Relaxed surfaces of Y5Ir2Au (I4/mcm)

Miller indices refer to the conventional cell with roughly a = 7.7 Å, c = 13.5 Å. A slab's termination, or an adsorbate's site, needn't be the most stable one. Unless it was free, the lattice is the bulk crystal's, which may come from another functional.

A (001) slab (4 Au, 8 Ir and 20 Y atoms), relaxed in r2SCAN:
32
Lattice="7.6122 0 0 0 7.6122 0 0 0 28.8058" pbc="T T F"
Au 0 0 8.07
Y 2.554 1.258 9.227
Y 6.354 2.554 9.227
Y 1.258 5.058 9.227
Y 5.058 6.354 9.227
Y 0 0 11.029
Ir 4.845 1.064 10.956
Ir 1.064 2.767 10.956
Ir 6.548 4.845 10.956
Ir 2.767 6.548 10.956
Y 3.806 3.806 11.196
Y 2.531 1.203 12.896
Y 6.409 2.531 12.896
Y 1.203 5.081 12.896
Y 5.081 6.409 12.896
Au 0 0 14.352
Au 3.806 3.806 14.454
Y 5.009 1.275 15.909
Y 1.275 2.603 15.909
Y 6.337 5.009 15.909
Y 2.603 6.337 15.909
Y 0 0 17.61
Y 3.806 3.806 17.777
Ir 2.742 1.039 17.85
Ir 6.573 2.742 17.85
Ir 1.039 4.87 17.85
Ir 4.87 6.573 17.85
Y 5.064 1.252 19.579
Y 1.252 2.548 19.579
Y 6.36 5.064 19.579
Y 2.548 6.36 19.579
Au 3.806 3.806 20.736

A (001) slab with H added as an adsorbate (4 Au, 1 H, 8 Ir and 20 Y atoms), relaxed in r2SCAN with the first 21 atoms held:
33
Lattice="7.6122 0 0 0 7.6122 0 0 0 28.8058" pbc="T T F"
Au 0 0 6.82
Y 2.554 1.258 7.977
Y 6.354 2.554 7.977
Y 1.258 5.058 7.977
Y 5.058 6.354 7.977
Ir 4.845 1.064 9.706
Ir 1.064 2.767 9.706
Ir 6.548 4.845 9.706
Ir 2.767 6.548 9.706
Y 0 0 9.779
Y 3.806 3.806 9.946
Y 2.531 1.203 11.646
Y 6.409 2.531 11.646
Y 1.203 5.081 11.646
Y 5.081 6.409 11.646
Au 0 0 13.102
Au 3.806 3.806 13.204
Y 5.009 1.275 14.659
Y 1.275 2.603 14.659
Y 6.337 5.009 14.659
Y 2.603 6.337 14.659
Y 7.607 0.02 16.433
Y 3.824 3.772 16.529
Ir 4.783 6.555 16.531
Ir 2.719 1.031 16.61
Ir 6.574 2.767 16.591
Ir 1.035 4.861 16.587
Y 5.125 1.207 18.33
Y 1.256 2.62 18.329
Y 6.341 5.174 18.318
Y 2.567 6.333 18.32
H 7.075 7.444 18.698
Au 3.867 3.794 19.468

A (001) slab with H added as an adsorbate (4 Au, 1 H, 8 Ir and 20 Y atoms), relaxed in r2SCAN with the first 21 atoms held:
33
Lattice="7.6122 0 0 0 7.6122 0 0 0 28.8058" pbc="T T F"
Au 0 0 6.82
Y 2.554 1.258 7.977
Y 6.354 2.554 7.977
Y 1.258 5.058 7.977
Y 5.058 6.354 7.977
Ir 4.845 1.064 9.706
Ir 1.064 2.767 9.706
Ir 6.548 4.845 9.706
Ir 2.767 6.548 9.706
Y 0 0 9.779
Y 3.806 3.806 9.946
Y 2.531 1.203 11.646
Y 6.409 2.531 11.646
Y 1.203 5.081 11.646
Y 5.081 6.409 11.646
Au 0 0 13.102
Au 3.806 3.806 13.204
Y 5.009 1.275 14.659
Y 1.275 2.603 14.659
Y 6.337 5.009 14.659
Y 2.603 6.337 14.659
Y 0 0 16.395
Y 3.806 3.806 16.549
Ir 2.771 1.037 16.581
Ir 6.575 2.771 16.581
Ir 1.037 4.841 16.581
Ir 4.841 6.575 16.581
Y 5.11 1.24 18.324
Y 1.24 2.502 18.324
Y 6.372 5.11 18.324
Y 2.502 6.372 18.324
H 0 0 18.734
Au 3.806 3.806 19.462

A (001) slab with S added as an adsorbate (4 Au, 8 Ir, 1 S and 20 Y atoms), relaxed in r2SCAN with the first 21 atoms held:
33
Lattice="7.6122 0 0 0 7.6122 0 0 0 28.8058" pbc="T T F"
Au 0 0 6.82
Y 2.554 1.258 7.977
Y 6.354 2.554 7.977
Y 1.258 5.058 7.977
Y 5.058 6.354 7.977
Ir 4.845 1.064 9.706
Ir 1.064 2.767 9.706
Ir 6.548 4.845 9.706
Ir 2.767 6.548 9.706
Y 0 0 9.779
Y 3.806 3.806 9.946
Y 2.531 1.203 11.646
Y 6.409 2.531 11.646
Y 1.203 5.081 11.646
Y 5.081 6.409 11.646
Au 0 0 13.102
Au 3.806 3.806 13.204
Y 5.009 1.275 14.659
Y 1.275 2.603 14.659
Y 6.337 5.009 14.659
Y 2.603 6.337 14.659
Y 0 0 16.323
Ir 2.8 1.037 16.555
Ir 6.574 2.801 16.555
Y 3.806 3.806 16.584
Ir 1.037 4.813 16.556
Ir 4.812 6.575 16.555
Y 5.174 1.238 18.366
Y 1.238 2.437 18.365
Y 6.374 5.175 18.366
Y 2.438 6.376 18.365
S 0 0.001 19.226
Au 3.806 3.807 19.445

A (001) slab with C added as an adsorbate (4 Au, 1 C, 8 Ir and 20 Y atoms), relaxed in r2SCAN with the first 21 atoms held:
33
Lattice="7.6122 0 0 0 7.6122 0 0 0 28.8058" pbc="T T F"
Au 0 0 6.82
Y 2.554 1.258 7.977
Y 6.354 2.554 7.977
Y 1.258 5.058 7.977
Y 5.058 6.354 7.977
Ir 4.845 1.064 9.706
Ir 1.064 2.767 9.706
Ir 6.548 4.845 9.706
Ir 2.767 6.548 9.706
Y 0 0 9.779
Y 3.806 3.806 9.946
Y 2.531 1.203 11.646
Y 6.409 2.531 11.646
Y 1.203 5.081 11.646
Y 5.081 6.409 11.646
Au 0 0 13.102
Au 3.806 3.806 13.204
Y 5.009 1.275 14.659
Y 1.275 2.603 14.659
Y 6.337 5.009 14.659
Y 2.603 6.337 14.659
Y 7.61 0 16.291
Ir 2.879 1.024 16.523
Ir 6.589 2.88 16.526
Ir 1.025 4.734 16.526
Ir 4.734 6.587 16.529
Y 3.806 3.805 16.684
Y 5.411 1.193 18.414
Y 1.19 2.2 18.412
Y 6.427 5.414 18.414
Y 2.197 6.43 18.411
C 7.609 0.003 18.626
Au 3.805 3.774 19.495

A (001) slab with O added as an adsorbate (4 Au, 8 Ir, 1 O and 20 Y atoms), relaxed in r2SCAN with the first 21 atoms held:
33
Lattice="7.6122 0 0 0 7.6122 0 0 0 28.8058" pbc="T T F"
Au 0 0 6.82
Y 2.554 1.258 7.977
Y 6.354 2.554 7.977
Y 1.258 5.058 7.977
Y 5.058 6.354 7.977
Ir 4.845 1.064 9.706
Ir 1.064 2.767 9.706
Ir 6.548 4.845 9.706
Ir 2.767 6.548 9.706
Y 0 0 9.779
Y 3.806 3.806 9.946
Y 2.531 1.203 11.646
Y 6.409 2.531 11.646
Y 1.203 5.081 11.646
Y 5.081 6.409 11.646
Au 0 0 13.102
Au 3.806 3.806 13.204
Y 5.009 1.275 14.659
Y 1.275 2.603 14.659
Y 6.337 5.009 14.659
Y 2.603 6.337 14.659
Y 0.001 0.043 16.448
Ir 4.694 6.529 16.467
Ir 2.732 1.033 16.621
Ir 6.574 2.796 16.555
Y 3.844 3.771 16.574
Ir 1.026 4.828 16.578
Y 1.243 2.612 18.34
Y 2.526 6.344 18.326
Y 5.233 1.188 18.394
Y 6.356 5.341 18.376
O 6.969 7.452 18.587
Au 3.88 3.826 19.467

A (001) slab with O added as an adsorbate (4 Au, 8 Ir, 1 O and 20 Y atoms), relaxed in r2SCAN with the first 21 atoms held:
33
Lattice="7.6122 0 0 0 7.6122 0 0 0 28.8058" pbc="T T F"
Au 0 0 6.82
Y 2.554 1.258 7.977
Y 6.354 2.554 7.977
Y 1.258 5.058 7.977
Y 5.058 6.354 7.977
Ir 4.845 1.064 9.706
Ir 1.064 2.767 9.706
Ir 6.548 4.845 9.706
Ir 2.767 6.548 9.706
Y 0 0 9.779
Y 3.806 3.806 9.946
Y 2.531 1.203 11.646
Y 6.409 2.531 11.646
Y 1.203 5.081 11.646
Y 5.081 6.409 11.646
Au 0 0 13.102
Au 3.806 3.806 13.204
Y 5.009 1.275 14.659
Y 1.275 2.603 14.659
Y 6.337 5.009 14.659
Y 2.603 6.337 14.659
Ir 2.76 1.084 16.357
Y 7.585 7.588 16.375
Y 3.82 3.833 16.547
Ir 6.588 2.692 16.634
Ir 1.054 4.812 16.579
Ir 4.862 6.582 16.579
Y 6.459 4.97 18.279
Y 4.894 1.195 18.466
Y 2.538 6.404 18.462
Y 1.51 2.234 18.564
O 2.885 0.73 19.353
Au 3.895 3.962 19.481

A (001) slab (4 Au, 8 Ir and 20 Y atoms), relaxed in RPBE:
32
Lattice="7.7235 0 0 0 7.7235 0 0 0 28.9549" pbc="T T F"
Au 0 0 8.028
Y 2.597 1.274 9.27
Y 6.449 2.597 9.27
Y 1.274 5.126 9.27
Y 5.126 6.449 9.27
Ir 4.921 1.081 11.006
Ir 1.081 2.803 11.006
Ir 6.642 4.921 11.006
Ir 2.803 6.642 11.006
Y 0 0 11.053
Y 3.862 3.862 11.222
Y 2.572 1.218 12.942
Y 6.506 2.572 12.942
Y 1.218 5.151 12.942
Y 5.151 6.506 12.942
Au 0 0 14.428
Au 3.862 3.862 14.527
Y 5.08 1.289 16.013
Y 1.289 2.644 16.013
Y 6.434 5.08 16.013
Y 2.644 6.434 16.013
Y 0 0 17.733
Ir 2.781 1.059 17.949
Ir 6.665 2.781 17.949
Y 3.862 3.862 17.902
Ir 1.059 4.943 17.949
Ir 4.943 6.665 17.949
Y 5.136 1.265 19.685
Y 1.265 2.587 19.685
Y 6.459 5.136 19.685
Y 2.587 6.459 19.685
Au 3.862 3.862 20.927

A (001) slab with H added as an adsorbate (4 Au, 1 H, 8 Ir and 20 Y atoms), relaxed in RPBE with the first 17 atoms held:
33
Lattice="7.7235 0 0 0 7.7235 0 0 0 28.9549" pbc="T T F"
Au 0 0 6.778
Y 2.597 1.274 8.02
Y 6.449 2.597 8.02
Y 1.274 5.126 8.02
Y 5.126 6.449 8.02
Y 0 0 9.803
Ir 4.921 1.081 9.756
Ir 1.081 2.803 9.756
Ir 6.642 4.921 9.756
Ir 2.803 6.642 9.756
Y 3.862 3.862 9.972
Y 2.572 1.218 11.692
Y 6.506 2.572 11.692
Y 1.218 5.151 11.692
Y 5.151 6.506 11.692
Au 0 0 13.178
Au 3.862 3.862 13.277
Y 5.134 1.26 14.768
Y 1.276 2.615 14.783
Y 6.465 5.125 14.763
Y 2.6 6.44 14.769
Y 0.008 0.025 16.635
Y 3.896 3.821 16.615
Ir 4.858 6.642 16.627
Ir 2.767 1.047 16.722
Ir 6.676 2.803 16.705
Ir 1.053 4.933 16.704
Y 1.288 2.679 18.444
Y 6.433 5.25 18.439
Y 2.638 6.416 18.426
Y 5.201 1.215 18.452
H 7.104 7.525 18.875
Au 3.938 3.846 19.654

A (001) slab with H added as an adsorbate (4 Au, 1 H, 8 Ir and 20 Y atoms), relaxed in RPBE with the first 17 atoms held:
33
Lattice="7.7235 0 0 0 7.7235 0 0 0 28.9549" pbc="T T F"
Au 0 0 6.778
Y 2.597 1.274 8.02
Y 6.449 2.597 8.02
Y 1.274 5.126 8.02
Y 5.126 6.449 8.02
Y 0 0 9.803
Ir 4.921 1.081 9.756
Ir 1.081 2.803 9.756
Ir 6.642 4.921 9.756
Ir 2.803 6.642 9.756
Y 3.862 3.862 9.972
Y 2.572 1.218 11.692
Y 6.506 2.572 11.692
Y 1.218 5.151 11.692
Y 5.151 6.506 11.692
Au 0 0 13.178
Au 3.862 3.862 13.277
Y 5.112 1.284 14.77
Y 1.284 2.612 14.77
Y 6.439 5.112 14.77
Y 2.612 6.439 14.77
Y 0 0 16.564
Ir 2.813 1.053 16.69
Ir 6.671 2.813 16.69
Y 3.862 3.862 16.657
Ir 1.053 4.91 16.69
Ir 4.91 6.671 16.69
Y 5.18 1.258 18.438
Y 1.258 2.544 18.438
Y 6.466 5.18 18.438
Y 2.544 6.466 18.438
H 0 0 18.889
Au 3.862 3.862 19.651

A (001) slab with S added as an adsorbate (4 Au, 8 Ir, 1 S and 20 Y atoms), relaxed in RPBE with the first 17 atoms held:
33
Lattice="7.7235 0 0 0 7.7235 0 0 0 28.9549" pbc="T T F"
Au 0 0 6.778
Y 2.597 1.274 8.02
Y 6.449 2.597 8.02
Y 1.274 5.126 8.02
Y 5.126 6.449 8.02
Y 0 0 9.803
Ir 4.921 1.081 9.756
Ir 1.081 2.803 9.756
Ir 6.642 4.921 9.756
Ir 2.803 6.642 9.756
Y 3.862 3.862 9.972
Y 2.572 1.218 11.692
Y 6.506 2.572 11.692
Y 1.218 5.151 11.692
Y 5.151 6.506 11.692
Au 0 0 13.178
Au 3.862 3.862 13.277
Y 5.1 1.302 14.778
Y 1.301 2.624 14.778
Y 6.423 5.101 14.778
Y 2.623 6.423 14.778
Y 0 0.001 16.476
Ir 2.84 1.054 16.672
Ir 6.67 2.841 16.672
Y 3.862 3.863 16.721
Ir 1.053 4.884 16.672
Ir 4.884 6.671 16.671
Y 5.252 1.247 18.49
Y 1.246 2.472 18.49
Y 6.477 5.253 18.49
Y 2.471 6.478 18.49
S 0 0.001 19.384
Au 3.862 3.864 19.642

A (001) slab with C added as an adsorbate (4 Au, 1 C, 8 Ir and 20 Y atoms), relaxed in RPBE with the first 17 atoms held:
33
Lattice="7.7235 0 0 0 7.7235 0 0 0 28.9549" pbc="T T F"
Au 0 0 6.778
Y 2.597 1.274 8.02
Y 6.449 2.597 8.02
Y 1.274 5.126 8.02
Y 5.126 6.449 8.02
Y 0 0 9.803
Ir 4.921 1.081 9.756
Ir 1.081 2.803 9.756
Ir 6.642 4.921 9.756
Ir 2.803 6.642 9.756
Y 3.862 3.862 9.972
Y 2.572 1.218 11.692
Y 6.506 2.572 11.692
Y 1.218 5.151 11.692
Y 5.151 6.506 11.692
Au 0 0 13.178
Au 3.862 3.862 13.277
Y 5.104 1.385 14.83
Y 1.384 2.621 14.83
Y 6.34 5.103 14.83
Y 2.621 6.34 14.83
Y 0 -0.001 16.434
Ir 2.938 1.029 16.694
Ir 6.697 2.938 16.694
Ir 1.03 4.789 16.692
Ir 4.788 6.697 16.692
Y 3.862 3.863 16.949
Y 5.515 1.197 18.585
Y 1.195 2.21 18.585
Y 6.528 5.515 18.585
Y 2.21 6.53 18.585
C 0.001 0.001 18.792
Au 3.864 3.866 19.817

A (001) slab with O added as an adsorbate (4 Au, 8 Ir, 1 O and 20 Y atoms), relaxed in RPBE with the first 17 atoms held:
33
Lattice="7.7235 0 0 0 7.7235 0 0 0 28.9549" pbc="T T F"
Au 0 0 6.778
Y 2.597 1.274 8.02
Y 6.449 2.597 8.02
Y 1.274 5.126 8.02
Y 5.126 6.449 8.02
Y 0 0 9.803
Ir 4.921 1.081 9.756
Ir 1.081 2.803 9.756
Ir 6.642 4.921 9.756
Ir 2.803 6.642 9.756
Y 3.862 3.862 9.972
Y 2.572 1.218 11.692
Y 6.506 2.572 11.692
Y 1.218 5.151 11.692
Y 5.151 6.506 11.692
Au 0 0 13.178
Au 3.862 3.862 13.277
Y 5.144 1.257 14.783
Y 1.258 2.57 14.784
Y 6.422 5.132 14.772
Y 2.614 6.425 14.808
Ir 6.608 2.968 16.563
Ir 2.816 1.039 16.69
Y 3.816 3.797 16.662
Ir 4.915 6.683 16.712
Y 0.053 7.706 16.685
Ir 1.038 4.944 16.757
Y 6.415 5.101 18.45
Y 5.393 1.289 18.519
Y 1.201 2.444 18.543
Y 2.702 6.429 18.466
O 7.519 0.766 18.79
Au 3.874 3.767 19.672

A (001) slab with O added as an adsorbate (4 Au, 8 Ir, 1 O and 20 Y atoms), relaxed in RPBE with the first 17 atoms held:
33
Lattice="7.7235 0 0 0 7.7235 0 0 0 28.9549" pbc="T T F"
Au 0 0 6.778
Y 2.597 1.274 8.02
Y 6.449 2.597 8.02
Y 1.274 5.126 8.02
Y 5.126 6.449 8.02
Y 0 0 9.803
Ir 4.921 1.081 9.756
Ir 1.081 2.803 9.756
Ir 6.642 4.921 9.756
Ir 2.803 6.642 9.756
Y 3.862 3.862 9.972
Y 2.572 1.218 11.692
Y 6.506 2.572 11.692
Y 1.218 5.151 11.692
Y 5.151 6.506 11.692
Au 0 0 13.178
Au 3.862 3.862 13.277
Y 5.091 1.316 14.791
Y 1.245 2.664 14.763
Y 6.447 5.064 14.823
Y 2.599 6.432 14.804
Ir 2.763 1.13 16.46
Y 7.682 7.719 16.539
Y 3.848 3.889 16.695
Ir 1.046 4.906 16.71
Ir 4.922 6.68 16.71
Ir 6.658 2.745 16.766
Y 6.529 5.054 18.431
Y 4.929 1.214 18.592
Y 2.567 6.521 18.598
Y 1.537 2.253 18.728
O 2.911 0.735 19.534
Au 3.931 4.043 19.699

A (101) slab (8 Au, 16 Ir and 40 Y atoms), relaxed in r2SCAN:
64
Lattice="8.6356 0 0 -1.9256 13.6659 0 0 0 28.5628" pbc="T T F"
Y -1.755 13.035 7.808
Y 7.713 3.323 8.04
Y 2.383 10.358 8.02
Ir 1.489 4.426 8.633
Ir 4.892 11.352 8.77
Y 0.357 6.875 8.966
Y 5.473 0.038 9.065
Y 5.29 8.662 9.505
Au 0.686 12.432 9.494
Y 2.004 1.856 9.614
Au 6.192 5.553 9.601
Ir 7.913 1.306 9.794
Ir 2.548 8.452 9.989
Y 3.213 5.606 10.499
Y 6.456 12.33 10.95
Y 0.143 4.195 11.053
Y 0.253 9.729 11.107
Y 3.376 10.989 11.111
Y 5.614 2.919 11.172
Ir 0.819 6.889 11.824
Ir 6.07 0.105 11.888
Y 6.645 6.667 12.232
Y 1.337 13.518 12.284
Au 2.669 2.952 12.533
Au 5.975 9.707 12.582
Y 3.098 8.251 12.95
Y -0.203 1.479 12.99
Ir 6.989 3.897 13.432
Ir 1.653 10.71 13.42
Y 0.892 5.215 14.19
Y 4.223 12.054 14.177
Y 5.302 1.662 14.305
Y -0.022 8.466 14.258
Y 4.388 4.913 14.373
Y -0.868 11.739 14.386
Ir 6.927 6.231 15.131
Ir 1.702 13.084 15.142
Y 2.182 1.877 15.613
Y 5.484 8.649 15.573
Au 7.941 0.421 15.981
Au 2.612 7.175 16.03
Y 7.271 3.461 16.33
Y 2.018 10.276 16.279
Ir 4.461 3.239 16.739
Ir -0.79 10.023 16.675
Y -0.333 7.209 17.391
Y 5.027 0.398 17.456
Y 5.138 5.933 17.51
Y -0.021 12.805 17.452
Y 5.535 11.464 17.613
Y 2.068 4.522 18.064
Ir 2.733 1.676 18.574
Ir 6.003 8.822 18.769
Y 3.277 8.271 18.949
Au 7.725 4.574 18.962
Y -0.009 1.466 19.058
Au 2.669 11.361 19.068
Y -0.192 10.089 19.498
Y 4.924 3.253 19.596
Ir -1.537 12.441 19.792
Ir 3.792 5.702 19.93
Y 6.204 6.804 20.523
Y 0.972 13.436 20.542
Y 5.11 10.759 20.755

A (112) slab (6 Au, 12 Ir and 30 Y atoms), relaxed in r2SCAN:
48
Lattice="8.6356 0 0 0 10.7652 0 0 0 27.9273" pbc="T T F"
Y 0.076 0.024 7.795
Y 1.807 3.07 8.303
Ir 7.885 2.474 8.631
Y 5.849 4.503 8.577
Y 5.428 0.915 8.797
Y 0.869 7.767 9.478
Au 2.541 0.034 9.713
Ir 7.109 9.547 9.741
Au 2.775 5.377 9.937
Ir 6.981 6.693 9.889
Y 4.494 8.146 9.898
Y 8.457 4.523 10.847
Y 8.447 0.958 10.947
Ir 6.075 2.708 10.897
Y 3.326 2.621 11.439
Y 5.31 5.407 11.808
Y 5.423 10.712 12.008
Y 7.391 8.029 12.293
Y 2.221 9.778 12.68
Y 2.191 6.299 12.813
Ir 4.555 8.084 12.785
Y 6.152 2.74 13.767
Au 7.921 0.017 13.964
Ir 3.603 1.174 13.964
Ir 3.603 4.134 13.964
Au 7.921 5.343 13.964
Y 1.054 2.74 14.16
Y 5.015 6.299 15.115
Ir 2.651 8.084 15.142
Y 4.986 9.778 15.247
Y 8.451 8.029 15.635
Y 1.783 10.712 15.919
Y 1.896 5.407 16.12
Y 3.881 2.621 16.489
Y 7.395 0.958 16.981
Ir 1.131 2.708 17.03
Y 7.385 4.523 17.08
Au 4.431 5.377 17.991
Ir 0.225 6.693 18.039
Y 2.712 8.146 18.03
Au 4.665 0.034 18.214
Ir 0.097 9.547 18.186
Y 6.337 7.767 18.449
Y 1.778 0.915 19.13
Ir 7.957 2.474 19.297
Y 1.357 4.503 19.35
Y 5.4 3.07 19.624
Y 7.13 0.024 20.132

A (310) slab (10 Au, 20 Ir and 50 Y atoms), relaxed in r2SCAN:
80
Lattice="13.5058 0 0 -6.7529 12.0359 0 0 0 26.0235" pbc="T T F"
Ir 0 2.503 7.829
Y 5.008 2.715 7.913
Y 8.498 2.715 7.913
Y 4.897 6.758 7.919
Y 8.609 6.758 7.919
Y 0 9.644 7.988
Y 6.753 9.677 8.22
Ir 0 6.798 8.261
Ir 6.753 0.63 8.447
Au -3.534 9.669 8.476
Au 3.534 9.669 8.476
Y 1.84 0.591 8.588
Y 11.666 0.591 8.588
Y -1.748 4.506 8.627
Y 1.748 4.506 8.627
Ir 6.753 4.71 8.701
Ir 6.753 7.403 9.897
Y -1.822 7.624 10.145
Y 1.822 7.624 10.145
Y -1.868 11.648 10.211
Y 1.868 11.648 10.211
Ir 6.753 11.479 10.368
Y 0 2.442 10.624
Au 3.372 2.422 10.559
Au 10.134 2.422 10.559
Y 6.753 2.417 10.686
Ir 0 5.331 10.785
Y 4.894 5.198 10.95
Y 8.611 5.198 10.95
Y -4.893 9.251 11.036
Y 4.893 9.251 11.036
Ir 0 9.594 11.008
Ir 6.753 0.148 12.443
Y 1.868 0.375 12.556
Y 11.637 0.375 12.556
Y -1.847 4.39 12.694
Y 1.847 4.39 12.694
Ir 6.753 4.286 12.963
Au -3.371 7.222 13.012
Y 0 7.222 13.012
Au 3.371 7.222 13.012
Y 6.753 7.222 13.012
Ir 6.753 10.157 13.06
Y -1.847 10.053 13.33
Y 1.847 10.053 13.33
Y 4.884 2.032 13.467
Y 8.621 2.032 13.467
Ir 0 2.259 13.581
Ir 0 4.849 15.015
Y 4.893 5.192 14.988
Y 8.613 5.192 14.988
Y -4.894 9.245 15.074
Y 4.894 9.245 15.074
Ir 0 9.112 15.239
Y 6.753 12.026 15.338
Y 0 12.001 15.399
Au -3.372 12.021 15.465
Au 3.372 12.021 15.465
Ir 6.753 2.964 15.656
Y 1.868 2.795 15.812
Y 11.637 2.795 15.812
Y -1.822 6.819 15.879
Y 1.822 6.819 15.879
Ir 6.753 7.04 16.127
Ir 6.753 9.733 17.323
Y 4.913 1.816 17.435
Y 8.592 1.816 17.435
Y -1.748 9.937 17.397
Y 1.748 9.937 17.397
Au 3.534 4.774 17.548
Au 9.972 4.774 17.548
Ir 0 1.777 17.577
Y 6.753 4.766 17.803
Ir 0 7.646 17.762
Y 0 4.8 18.035
Y 4.897 7.686 18.105
Y 8.609 7.686 18.105
Y -5.008 11.728 18.11
Y 5.008 11.728 18.11
Ir 0 11.94 18.195

A (001) slab (4 Au, 8 Ir and 20 Y atoms), relaxed in r2SCAN with the first 16 atoms held:
32
Lattice="7.6122 0 0 0 7.6122 0 0 0 27.2922" pbc="T T F"
Y 0 0 11.026
Ir 2.769 1.038 11.026
Ir 6.575 2.769 11.026
Y 3.806 3.806 11.026
Ir 1.038 4.844 11.026
Ir 4.844 6.575 11.026
Y 5.057 1.251 12.889
Y 1.251 2.555 12.889
Y 6.361 5.057 12.889
Y 2.555 6.361 12.889
Au 0 0 14.403
Au 3.806 3.806 14.403
Y 2.555 1.251 15.916
Y 6.361 2.555 15.916
Y 1.251 5.057 15.916
Y 5.057 6.361 15.916
Au 0 0 8.09
Au 3.806 3.806 8.09
Y 5.076 1.27 9.225
Y 1.27 2.536 9.225
Y 6.342 5.076 9.225
Y 2.536 6.342 9.225
Y 0 0 17.694
Y 3.806 3.806 17.694
Ir 4.874 1.068 17.871
Ir 1.068 2.738 17.871
Ir 6.544 4.874 17.871
Ir 2.738 6.544 17.871
Y 2.57 1.236 19.564
Y 6.376 2.57 19.564
Y 1.236 5.042 19.564
Y 5.042 6.376 19.564

A (314) slab (12 Au, 24 Ir and 60 Y atoms), relaxed in r2SCAN:
96
Lattice="8.6356 0 0 -1.9256 23.1177 0 0 0 27.9343" pbc="T T F"
Y 0.168 20.281 7.959
Y 4.382 7.016 8.376
Y 5.767 10.61 8.442
Y 1.865 12.069 8.578
Ir 6.83 8.14 8.762
Y 0.289 15.151 9.043
Y 5.343 3.33 9.071
Ir -0.694 12.452 9.071
Au 2.84 9.428 9.427
Ir 0.711 18.035 9.374
Au 6.122 20.772 9.452
Ir 1.657 21.852 9.675
Y 4.157 23.09 9.692
Y 5.474 13.853 9.755
Y 6.677 17.802 9.789
Y 3.107 19.519 9.85
Y 1.13 0.163 10.2
Y 2.085 3.868 10.261
Y -0.149 9.75 10.343
Y 7.281 5.901 10.402
Ir 3.737 1.542 10.499
Ir 4.49 5.515 10.625
Au 7.811 2.685 10.862
Au 2.614 14.233 11.027
Y 5.398 8.531 11.109
Ir 6.156 11.375 11.196
Y 0.094 20.087 11.243
Ir 7.032 15.455 11.351
Y 2.229 7.275 11.474
Y 3.378 11.273 11.653
Y -0.139 13.042 11.72
Y 0.908 16.879 11.94
Y 4.455 16.6 12.255
Y 5.496 20.542 12.297
Y 5.037 3.182 12.364
Y 2.101 22.451 12.424
Ir 6.99 18.124 12.642
Au 7.91 7.691 12.88
Ir -0.736 22.279 12.91
Y 1.991 1.934 12.98
Ir 2.638 4.79 12.951
Au 2.671 19.233 13.002
Y 5.447 13.507 13.142
Y 7.465 0.759 13.331
Y -0.142 4.554 13.431
Ir 3.587 8.843 13.441
Y 4.984 6.403 13.695
Y 6.169 10.29 13.882
Y 1.038 10.177 14.053
Y 2.223 14.064 14.239
Ir 3.62 11.624 14.493
Y -1.287 15.914 14.503
Y -0.259 19.708 14.604
Y 1.759 6.96 14.792
Au 4.535 1.234 14.932
Ir 4.568 15.677 14.983
Y 5.215 18.533 14.954
Ir 6.017 21.305 15.024
Au -0.703 12.776 15.054
Ir 0.216 2.343 15.292
Y 3.179 21.134 15.51
Y 2.169 17.285 15.57
Y -0.215 23.043 15.637
Y 2.751 3.867 15.68
Y 6.298 3.588 15.994
Y 7.345 7.425 16.214
Y 3.828 9.195 16.282
Y 4.978 13.192 16.461
Ir 0.174 5.012 16.583
Y 7.112 0.38 16.691
Ir 1.05 9.092 16.738
Y 1.808 11.936 16.825
Au 4.592 6.234 16.908
Au -0.605 17.782 17.072
Ir 2.717 14.953 17.309
Ir 3.47 18.925 17.435
Y -0.075 14.566 17.533
Y 7.355 10.717 17.591
Y 5.121 16.599 17.673
Y 6.076 20.304 17.734
Y 4.099 0.948 18.084
Y 0.529 2.665 18.146
Y 1.732 6.614 18.179
Y 1.124 20.495 18.242
Ir 3.623 21.733 18.259
Au 4.367 11.039 18.507
Au -0.841 22.813 18.483
Ir 6.495 2.432 18.56
Y 6.917 5.317 18.891
Ir 7.9 8.015 18.863
Y 1.863 17.137 18.864
Ir 0.377 12.327 19.173
Y 5.341 8.398 19.356
Y 1.439 9.857 19.492
Y 2.824 13.451 19.558
Y 7.038 0.186 19.976

A (312) slab (10 Au, 20 Ir and 50 Y atoms), relaxed in r2SCAN:
80
Lattice="8.6356 0 0 3.8512 19.9839 0 0 0 26.6371" pbc="T T F"
Y 2.297 3.832 7.925
Au 8.218 5.44 7.997
Y 4.429 0.351 8.08
Ir 7.895 11.257 8.441
Y 7.329 8.537 8.574
Y 5.226 11.845 8.583
Y 4.175 17.41 8.711
Y 2.092 7.261 8.763
Ir 5.424 14.783 8.875
Y 7.326 2.343 8.974
Y 5.214 5.574 8.995
Ir 10.739 19.556 9.092
Ir 4.561 2.804 9.266
Y 7.921 13.714 9.688
Y 10.26 10.553 9.786
Au 4.549 8.932 9.873
Y 3.05 14.217 10.058
Y 9.314 17.49 10.134
Au 6.485 18.923 10.164
Ir 2.786 4.981 10.34
Y 2.256 1.945 10.796
Y 8.606 5.235 10.781
Ir 8.966 8.254 10.78
Y 7.205 10.717 11.063
Y 5.361 0.736 11.218
Ir 5.514 13.051 11.205
Y 5.857 16.029 11.304
Y 12.295 19.409 11.421
Ir 11.731 16.585 11.452
Y 5.052 3.934 12.013
Y 2.816 7.246 12.035
Y 6.353 7.588 12.113
Au 9.814 12.458 12.144
Au 7.949 2.437 12.169
Y 4.07 10.935 12.318
Ir 9.912 18.437 12.834
Y 9.377 15.493 12.974
Y 7.118 18.833 13.168
Ir 3.579 1.794 13.331
Y 1.926 4.193 13.319
Ir 8.908 6.592 13.306
Y 3.851 14.185 13.319
Y 9.221 9.536 13.47
Y 6.961 12.876 13.663
Ir 6.426 9.933 13.804
Y 3.632 17.434 14.32
Y 6.134 0.797 14.524
Au 4.538 5.949 14.469
Au 6.524 15.911 14.494
Y 1.035 1.139 14.602
Y 7.434 4.451 14.624
Y 4.043 8.961 15.217
Ir 4.607 11.784 15.185
Y 10.481 12.341 15.333
Y 7.125 7.65 15.419
Ir 10.824 15.319 15.433
Y 9.133 17.652 15.574
Y 1.595 6.441 15.841
Ir 3.521 0.132 15.857
Y 3.88 3.151 15.856
Ir 1.066 3.404 16.298
Au 9.853 9.447 16.473
Y 7.024 10.879 16.503
Y 4.652 14.152 16.579
Au 11.789 19.437 16.764
Y 8.417 14.655 16.949
Y 6.079 17.816 16.851
Ir 7.926 5.581 17.371
Ir 5.599 8.814 17.545
Y 7.273 2.811 17.642
Y 5.161 6.042 17.663
Ir 10.914 13.586 17.762
Y 1.759 1.125 17.874
Y 3.527 10.96 17.926
Y 11.112 16.524 18.054
Y 9.009 19.832 18.063
Ir 8.443 17.112 18.196
Au 4.269 2.946 18.64
Y 8.058 8.035 18.557
Y 1.554 4.553 18.712
